Relaxed structures from a DFT study of Ta(HCl)NCl3 adsorbed on N-terminated ε-TaN(10-11)

They can include metastable forms and reference structures, such as a clean host or a free molecule. Learned potentials proposed many of the starting structures, and made any amorphous part.

A slab (Cl4HN49Ta49), relaxed in rev-vdW-DF2 with the first 56 atoms held:
103
Lattice="10.7408 0 0 0 10.4199 0 0 0 27.5" pbc="T T F"
N 3.712 1.023 6
N 9.083 3.628 6
N 3.712 6.233 6
N 9.083 8.838 6
Ta 5.541 0 6.553
Ta 0.17 2.605 6.553
Ta 5.541 5.21 6.553
Ta 0.17 7.815 6.553
Ta 2.224 0 6.961
N 7.594 0.559 6.961
Ta 7.594 2.605 6.961
N 2.224 3.164 6.961
Ta 2.224 5.21 6.961
N 7.594 5.769 6.961
Ta 7.594 7.815 6.961
N 2.224 8.374 6.961
Ta 9.648 0 7.369
Ta 4.277 2.605 7.369
Ta 9.648 5.21 7.369
Ta 4.277 7.815 7.369
N 0.735 1.023 7.922
N 6.106 3.628 7.922
N 0.735 6.233 7.922
N 6.106 8.838 7.922
N 5.292 1.023 8.447
N 10.662 3.628 8.447
N 5.292 6.233 8.447
N 10.662 8.838 8.447
Ta 7.12 0 9
Ta 1.75 2.605 9
Ta 7.12 5.21 9
Ta 1.75 7.815 9
Ta 3.803 0 9.408
N 9.174 0.559 9.408
Ta 9.174 2.605 9.408
N 3.803 3.164 9.408
Ta 3.803 5.21 9.408
N 9.174 5.769 9.408
Ta 9.174 7.815 9.408
N 3.803 8.374 9.408
Ta 0.486 0 9.816
Ta 5.857 2.605 9.816
Ta 0.486 5.21 9.816
Ta 5.857 7.815 9.816
N 2.315 1.023 10.369
N 7.685 3.628 10.369
N 2.315 6.233 10.369
N 7.685 8.838 10.369
N 6.872 1.023 10.894
N 1.501 3.628 10.894
N 6.872 6.233 10.894
N 1.501 8.838 10.894
Ta 8.7 0 11.447
Ta 3.33 2.605 11.447
Ta 8.7 5.21 11.447
Ta 3.33 7.815 11.447
N 0.016 5.764 11.847
Ta 5.385 10.408 11.846
N 0.009 0.552 11.858
Ta 0.015 2.592 11.856
N 5.371 3.157 11.86
Ta 5.382 5.199 11.852
Ta 0.009 7.81 11.856
N 5.387 8.364 11.857
Ta 7.441 2.593 12.242
Ta 2.061 -0.001 12.264
Ta 2.08 5.213 12.276
Ta 7.448 7.825 12.267
N 3.903 1.018 12.81
N 9.268 3.627 12.801
N 3.892 6.23 12.817
N 9.267 8.851 12.803
N 3.034 8.812 13.314
N 8.425 1.014 13.352
N 3.036 3.598 13.426
N 8.452 6.222 13.353
Ta 10.364 5.208 13.904
Ta 4.966 7.836 13.922
Ta 10.33 10.412 13.939
Ta 4.974 2.586 13.965
N 6.98 3.17 14.191
Ta 6.89 5.194 14.183
Ta 6.868 10.414 14.25
N 1.613 0.571 14.32
Ta 1.43 2.578 14.26
N 1.604 5.817 14.303
Ta 1.48 7.829 14.253
N 6.975 8.43 14.259
Ta 3.722 10.399 14.602
Ta 9.01 2.67 14.672
Ta 3.625 5.271 14.698
Ta 9.066 7.821 14.702
N 5.36 0.893 15.17
N 10.712 3.588 15.155
N 5.428 6.243 15.188
N 10.731 8.781 15.166
N 4.668 3.675 15.741
Ta 5.667 4.901 16.703
Cl 8.186 6.911 16.786
Cl 7.789 3.401 16.997
Cl 3.383 5.954 17.196
H 7.108 3.891 19.144
Cl 5.986 4.563 19.336

A slab (Cl4HN49Ta49), relaxed in rev-vdW-DF2 with the first 56 atoms held:
103
Lattice="10.7408 0 0 0 10.4199 0 0 0 27.5" pbc="T T F"
N 3.712 1.023 6
N 9.083 3.628 6
N 3.712 6.233 6
N 9.083 8.838 6
Ta 5.541 0 6.553
Ta 0.17 2.605 6.553
Ta 5.541 5.21 6.553
Ta 0.17 7.815 6.553
Ta 2.224 0 6.961
N 7.594 0.559 6.961
Ta 7.594 2.605 6.961
N 2.224 3.164 6.961
Ta 2.224 5.21 6.961
N 7.594 5.769 6.961
Ta 7.594 7.815 6.961
N 2.224 8.374 6.961
Ta 9.648 0 7.369
Ta 4.277 2.605 7.369
Ta 9.648 5.21 7.369
Ta 4.277 7.815 7.369
N 0.735 1.023 7.922
N 6.106 3.628 7.922
N 0.735 6.233 7.922
N 6.106 8.838 7.922
N 5.292 1.023 8.447
N 10.662 3.628 8.447
N 5.292 6.233 8.447
N 10.662 8.838 8.447
Ta 7.12 0 9
Ta 1.75 2.605 9
Ta 7.12 5.21 9
Ta 1.75 7.815 9
Ta 3.803 0 9.408
N 9.174 0.559 9.408
Ta 9.174 2.605 9.408
N 3.803 3.164 9.408
Ta 3.803 5.21 9.408
N 9.174 5.769 9.408
Ta 9.174 7.815 9.408
N 3.803 8.374 9.408
Ta 0.486 0 9.816
Ta 5.857 2.605 9.816
Ta 0.486 5.21 9.816
Ta 5.857 7.815 9.816
N 2.315 1.023 10.369
N 7.685 3.628 10.369
N 2.315 6.233 10.369
N 7.685 8.838 10.369
N 6.872 1.023 10.894
N 1.501 3.628 10.894
N 6.872 6.233 10.894
N 1.501 8.838 10.894
Ta 8.7 0 11.447
Ta 3.33 2.605 11.447
Ta 8.7 5.21 11.447
Ta 3.33 7.815 11.447
N 0.011 0.555 11.848
Ta 5.388 5.203 11.846
N 0.006 5.771 11.844
Ta 5.394 10.404 11.848
Ta 0.019 2.598 11.863
N 5.382 3.165 11.857
Ta 0.019 7.807 11.858
N 5.389 8.362 11.858
Ta 2.074 -0.001 12.254
Ta 7.443 2.607 12.268
Ta 2.061 5.204 12.257
Ta 7.441 7.812 12.282
N 3.908 1.018 12.782
N 9.278 3.639 12.817
N 3.901 6.225 12.793
N 9.268 8.832 12.798
N 3.044 3.599 13.346
N 3.055 8.824 13.322
N 8.41 0.99 13.35
N 8.38 6.185 13.397
Ta 10.354 0.002 13.912
Ta 4.965 2.622 13.927
Ta 10.342 5.235 13.902
Ta 4.988 7.821 13.94
Ta 6.854 0.001 14.265
N 1.641 0.579 14.301
Ta 1.509 2.577 14.254
N 6.976 3.175 14.286
N 1.62 5.812 14.279
Ta 1.526 7.835 14.254
N 7.009 8.414 14.332
Ta 6.868 5.163 14.411
Ta 3.723 0.042 14.59
Ta 3.688 5.267 14.61
Ta 9.063 2.59 14.658
Ta 9.083 7.837 14.665
N 0.046 8.825 15.12
N 5.366 0.984 15.156
N 0.051 3.597 15.229
N 5.28 6.221 15.168
N 9.81 6.25 15.751
Ta 9.784 4.63 16.682
Cl 7.306 5.178 16.916
Cl 8.764 2.281 17.12
Cl 1.334 4.574 17.674
H 0.132 5.107 19.107
Cl 9.529 5.261 19.291

A slab (Cl4HN49Ta49), relaxed in rev-vdW-DF2 with the first 56 atoms held:
103
Lattice="10.7408 0 0 0 10.4199 0 0 0 27.5" pbc="T T F"
N 3.712 1.023 6
N 9.083 3.628 6
N 3.712 6.233 6
N 9.083 8.838 6
Ta 5.541 0 6.553
Ta 0.17 2.605 6.553
Ta 5.541 5.21 6.553
Ta 0.17 7.815 6.553
Ta 2.224 0 6.961
N 7.594 0.559 6.961
Ta 7.594 2.605 6.961
N 2.224 3.164 6.961
Ta 2.224 5.21 6.961
N 7.594 5.769 6.961
Ta 7.594 7.815 6.961
N 2.224 8.374 6.961
Ta 9.648 0 7.369
Ta 4.277 2.605 7.369
Ta 9.648 5.21 7.369
Ta 4.277 7.815 7.369
N 0.735 1.023 7.922
N 6.106 3.628 7.922
N 0.735 6.233 7.922
N 6.106 8.838 7.922
N 5.292 1.023 8.447
N 10.662 3.628 8.447
N 5.292 6.233 8.447
N 10.662 8.838 8.447
Ta 7.12 0 9
Ta 1.75 2.605 9
Ta 7.12 5.21 9
Ta 1.75 7.815 9
Ta 3.803 0 9.408
N 9.174 0.559 9.408
Ta 9.174 2.605 9.408
N 3.803 3.164 9.408
Ta 3.803 5.21 9.408
N 9.174 5.769 9.408
Ta 9.174 7.815 9.408
N 3.803 8.374 9.408
Ta 0.486 0 9.816
Ta 5.857 2.605 9.816
Ta 0.486 5.21 9.816
Ta 5.857 7.815 9.816
N 2.315 1.023 10.369
N 7.685 3.628 10.369
N 2.315 6.233 10.369
N 7.685 8.838 10.369
N 6.872 1.023 10.894
N 1.501 3.628 10.894
N 6.872 6.233 10.894
N 1.501 8.838 10.894
Ta 8.7 0 11.447
Ta 3.33 2.605 11.447
Ta 8.7 5.21 11.447
Ta 3.33 7.815 11.447
N 0.003 0.549 11.839
Ta 10.739 2.598 11.827
N 5.394 3.178 11.827
Ta 0.022 7.801 11.848
Ta 5.382 5.213 11.853
N 0.024 5.761 11.86
N 5.377 8.371 11.855
Ta 5.393 10.415 11.878
Ta 7.452 2.606 12.258
Ta 2.081 5.21 12.286
Ta 7.434 7.808 12.256
Ta 2.075 10.408 12.264
N 3.897 1.035 12.828
N 9.277 3.635 12.779
N 3.894 6.239 12.814
N 9.261 8.825 12.78
N 8.423 6.216 13.319
N 8.41 0.983 13.376
N 3.05 3.606 13.38
N 3.058 8.818 13.402
Ta 5.011 2.655 13.868
Ta 10.362 5.213 13.932
Ta 4.982 7.812 13.925
Ta 10.325 10.417 13.898
N 1.555 0.503 14.259
Ta 1.457 2.549 14.311
N 7.012 3.22 14.258
Ta 6.892 5.218 14.257
N 1.629 5.817 14.307
Ta 1.467 7.811 14.262
N 6.992 8.389 14.306
Ta 6.847 10.393 14.263
Ta 9.097 2.623 14.641
Ta 9.081 7.841 14.587
Ta 3.635 0.103 14.681
Ta 3.75 5.191 14.694
N 5.41 6.198 15.133
N 10.74 3.584 15.152
N 10.713 8.791 15.159
N 5.468 1.099 15.262
N 2.974 2.048 15.602
Ta 4.466 2.151 16.68
Cl 8.608 1.611 16.957
Cl 3.431 4.532 17.074
Cl 3.911 10.208 17.331
H 7.509 2.275 17.579
Cl 6.078 2.974 18.378

A slab (Cl4HN49Ta49), relaxed in rev-vdW-DF2 with the first 56 atoms held:
103
Lattice="10.7408 0 0 0 10.4199 0 0 0 27.5" pbc="T T F"
N 3.712 1.023 6
N 9.083 3.628 6
N 3.712 6.233 6
N 9.083 8.838 6
Ta 5.541 0 6.553
Ta 0.17 2.605 6.553
Ta 5.541 5.21 6.553
Ta 0.17 7.815 6.553
Ta 2.224 0 6.961
N 7.594 0.559 6.961
Ta 7.594 2.605 6.961
N 2.224 3.164 6.961
Ta 2.224 5.21 6.961
N 7.594 5.769 6.961
Ta 7.594 7.815 6.961
N 2.224 8.374 6.961
Ta 9.648 0 7.369
Ta 4.277 2.605 7.369
Ta 9.648 5.21 7.369
Ta 4.277 7.815 7.369
N 0.735 1.023 7.922
N 6.106 3.628 7.922
N 0.735 6.233 7.922
N 6.106 8.838 7.922
N 5.292 1.023 8.447
N 10.662 3.628 8.447
N 5.292 6.233 8.447
N 10.662 8.838 8.447
Ta 7.12 0 9
Ta 1.75 2.605 9
Ta 7.12 5.21 9
Ta 1.75 7.815 9
Ta 3.803 0 9.408
N 9.174 0.559 9.408
Ta 9.174 2.605 9.408
N 3.803 3.164 9.408
Ta 3.803 5.21 9.408
N 9.174 5.769 9.408
Ta 9.174 7.815 9.408
N 3.803 8.374 9.408
Ta 0.486 0 9.816
Ta 5.857 2.605 9.816
Ta 0.486 5.21 9.816
Ta 5.857 7.815 9.816
N 2.315 1.023 10.369
N 7.685 3.628 10.369
N 2.315 6.233 10.369
N 7.685 8.838 10.369
N 6.872 1.023 10.894
N 1.501 3.628 10.894
N 6.872 6.233 10.894
N 1.501 8.838 10.894
Ta 8.7 0 11.447
Ta 3.33 2.605 11.447
Ta 8.7 5.21 11.447
Ta 3.33 7.815 11.447
Ta 0.004 2.6 11.826
Ta 0.018 7.808 11.847
N 5.379 8.361 11.848
Ta 5.387 10.403 11.841
N 0.016 0.561 11.852
N 5.378 3.161 11.869
Ta 5.383 5.2 11.862
N 0.018 5.767 11.851
Ta 7.434 2.603 12.262
Ta 2.083 5.219 12.279
Ta 7.436 7.809 12.255
Ta 2.08 10.415 12.262
N 3.913 1.019 12.812
N 9.277 3.624 12.785
N 3.888 6.23 12.819
N 9.268 8.837 12.792
N 8.418 1.006 13.323
N 8.411 6.21 13.331
N 3.046 3.607 13.365
N 3.056 8.822 13.359
Ta 10.34 0.024 13.926
Ta 10.357 5.227 13.931
Ta 4.982 7.795 13.915
Ta 4.967 2.581 13.989
Ta 6.879 10.381 14.224
N 1.6 0.566 14.26
Ta 1.515 2.589 14.339
N 7.018 3.205 14.292
Ta 6.851 5.222 14.253
N 1.592 5.835 14.272
Ta 1.479 7.83 14.255
N 7.001 8.368 14.305
Ta 9.105 2.653 14.605
Ta 9.086 7.848 14.591
Ta 3.671 0.019 14.689
Ta 3.634 5.182 14.757
N 5.433 0.891 15.104
N 5.382 6.201 15.117
N 10.703 3.618 15.161
N 10.719 8.796 15.153
N 4.5 3.55 15.733
Ta 3.048 2.816 16.694
Cl 3.214 0.367 17.099
Cl 2.782 5.326 17.104
Cl 1.31 2.771 18.38
Cl 4.626 2.924 19.4
H 3.351 2.892 19.687
